Relaxed crystal structures

Mg6VO8 (Fm-3m), relaxed in r2SCAN+U:
{"group": "Fm-3m", "cell": {"a": 8.399}, "sites": [["Mg", "24d", 0, 0.25, 0.25], ["V", "4a", 0, 0, 0], ["O", "8c", 0.25, 0.25, 0.25], ["O", "24e", 0.2305, 0, 0]]}

TiV3O9 (C2/m), relaxed in r2SCAN+U:
{"group": "C2/m", "cell": {"a": 11.805, "b": 3.65, "c": 14.525, "beta": 97.83}, "sites": [["Ti", "4i", 0.7145, 0, 0.3995], ["V", "4i", 0.3701, 0, 0.1081], ["V", "4i", 0.6738, 0, 0.1518], ["V", "4i", 0.4189, 0, 0.3963], ["O", "4i", 0.3522, 0, -0.004], ["O", "4i", 0.5179, 0, 0.137], ["O", "4i", 0.207, 0, 0.1375], ["O", "4i", 0.8376, 0, 0.1351], ["O", "4i", 0.4044, 0, 0.2865], ["O", "4i", 0.6874, 0, 0.2773], ["O", "4i", 0.8869, 0, 0.4163], ["O", "4i", 0.254, 0, 0.4305], ["O", "4i", 0.5659, 0, 0.4342]]}

TiV3O9 (C2/m), relaxed in r2SCAN+U:
{"group": "C2/m", "cell": {"a": 11.935, "b": 3.665, "c": 14.237, "beta": 98.02}, "sites": [["V", "4i", 0.7189, 0, 0.4056], ["V", "4i", 0.3726, 0, 0.1143], ["Ti", "4i", 0.6753, 0, 0.1521], ["V", "4i", 0.42, 0, 0.3979], ["O", "4i", 0.35, 0, -0.0006], ["O", "4i", 0.5174, 0, 0.1376], ["O", "4i", 0.2093, 0, 0.1419], ["O", "4i", 0.8437, 0, 0.1379], ["O", "4i", 0.4012, 0, 0.2843], ["O", "4i", 0.6876, 0, 0.2862], ["O", "4i", 0.8836, 0, 0.4175], ["O", "4i", 0.2566, 0, 0.4364], ["O", "4i", 0.5647, 0, 0.4325]]}
